Relaxed crystal structures

MnGa4Al (I4/mcm), relaxed in r2SCAN:
{"group": "I4/mcm", "cell": {"a": 6.353, "c": 9.857}, "sites": [["Mn", "4a", 0, 0, 0.25], ["Ga", "16l", 0.1581, 0.6581, 0.1418], ["Al", "4c", 0, 0, 0]]}

HfTiGa4 (I-4m2), relaxed in r2SCAN:
{"group": "I-4m2", "cell": {"a": 3.972, "c": 24.793}, "sites": [["Hf", "4e", 0, 0, 0.078], ["Ti", "4f", 0, 0.5, 0.1767], ["Ga", "4e", 0, 0, 0.2505], ["Ga", "4e", 0, 0, 0.4077], ["Ga", "4f", 0, 0.5, -0.0006], ["Ga", "4f", 0, 0.5, 0.6649]]}

ScVGa4 (I-4m2), relaxed in r2SCAN:
{"group": "I-4m2", "cell": {"a": 3.987, "c": 24.386}, "sites": [["Sc", "4e", 0, 0, 0.0806], ["V", "4f", 0, 0.5, 0.1786], ["Ga", "4e", 0, 0, 0.2509], ["Ga", "4e", 0, 0, 0.4061], ["Ga", "4f", 0, 0.5, -0.0014], ["Ga", "4f", 0, 0.5, 0.6662]]}

ScTiGa4 (I-4m2), relaxed in r2SCAN:
{"group": "I-4m2", "cell": {"a": 3.988, "c": 24.889}, "sites": [["Sc", "4e", 0, 0, 0.0792], ["Ti", "4f", 0, 0.5, 0.1767], ["Ga", "4e", 0, 0, 0.2501], ["Ga", "4e", 0, 0, 0.4076], ["Ga", "4f", 0, 0.5, -0.0017], ["Ga", "4f", 0, 0.5, 0.6646]]}

YZrGa4 (I-4m2), relaxed in r2SCAN:
{"group": "I-4m2", "cell": {"a": 4.162, "c": 26.542}, "sites": [["Y", "4e", 0, 0, 0.0786], ["Zr", "4f", 0, 0.5, 0.1783], ["Ga", "4e", 0, 0, 0.2501], ["Ga", "4e", 0, 0, 0.4043], ["Ga", "4f", 0, 0.5, -0.0021], ["Ga", "4f", 0, 0.5, 0.6656]]}

LuZrGa4 (I-4m2), relaxed in r2SCAN:
{"group": "I-4m2", "cell": {"a": 4.115, "c": 26.045}, "sites": [["Lu", "4e", 0, 0, 0.0775], ["Zr", "4f", 0, 0.5, 0.1762], ["Ga", "4e", 0, 0, 0.2503], ["Ga", "4e", 0, 0, 0.409], ["Ga", "4f", 0, 0.5, -0.0019], ["Ga", "4f", 0, 0.5, 0.663]]}

CaYGa4 (P6/mmm), relaxed in r2SCAN:
{"group": "P6/mmm", "cell": {"a": 4.198, "c": 8.595}, "sites": [["Y", "1a", 0, 0, 0], ["Ca", "1b", 0, 0, 0.5], ["Ga", "4h", "1/3", "2/3", 0.2368]]}

TmZrGa4 (I-4m2), relaxed in r2SCAN:
{"group": "I-4m2", "cell": {"a": 4.132, "c": 26.192}, "sites": [["Tm", "4e", 0, 0, 0.0779], ["Zr", "4f", 0, 0.5, 0.1768], ["Ga", "4e", 0, 0, 0.2503], ["Ga", "4e", 0, 0, 0.4076], ["Ga", "4f", 0, 0.5, -0.002], ["Ga", "4f", 0, 0.5, 0.6638]]}

YScGa4 (Imm2), relaxed in r2SCAN:
{"group": "Imm2", "cell": {"a": 4.154, "b": 6.82, "c": 8.021}, "sites": [["Sc", "2a", 0, 0, 0.555], ["Y", "2b", 0, 0.5, 0.4328], ["Ga", "4d", 0, 0.2065, 0.148], ["Ga", "4d", 0, 0.3063, 0.8284]]}

TmZrGa4 (Imm2), relaxed in r2SCAN:
{"group": "Imm2", "cell": {"a": 4.065, "b": 6.736, "c": 8.005}, "sites": [["Zr", "2a", 0, 0, 0.555], ["Tm", "2b", 0, 0.5, 0.4233], ["Ga", "4d", 0, 0.2015, 0.1441], ["Ga", "4d", 0, 0.3016, 0.83]]}

TmZrGa4 (C2/m), relaxed in r2SCAN:
{"group": "C2/m", "cell": {"a": 8.948, "b": 6.747, "c": 14.605, "beta": 96.16}, "sites": [["Tm", "4i", 0.0428, 0, 0.2308], ["Tm", "4i", 0.2915, 0, 0.4835], ["Zr", "4i", 0.1927, 0, 0.0163], ["Zr", "4i", 0.4433, 0, 0.2626], ["Ga", "8j", 0.0006, 0.203, 0.413], ["Ga", "8j", 0.0133, 0.3028, 0.9154], ["Ga", "8j", 0.2378, 0.3002, 0.331], ["Ga", "8j", 0.2479, 0.2007, 0.8403]]}

LuZrGa4 (Imm2), relaxed in r2SCAN:
{"group": "Imm2", "cell": {"a": 4.051, "b": 6.708, "c": 7.992}, "sites": [["Zr", "2a", 0, 0, 0.555], ["Lu", "2b", 0, 0.5, 0.4217], ["Ga", "4d", 0, 0.2008, 0.1437], ["Ga", "4d", 0, 0.3008, 0.8306]]}
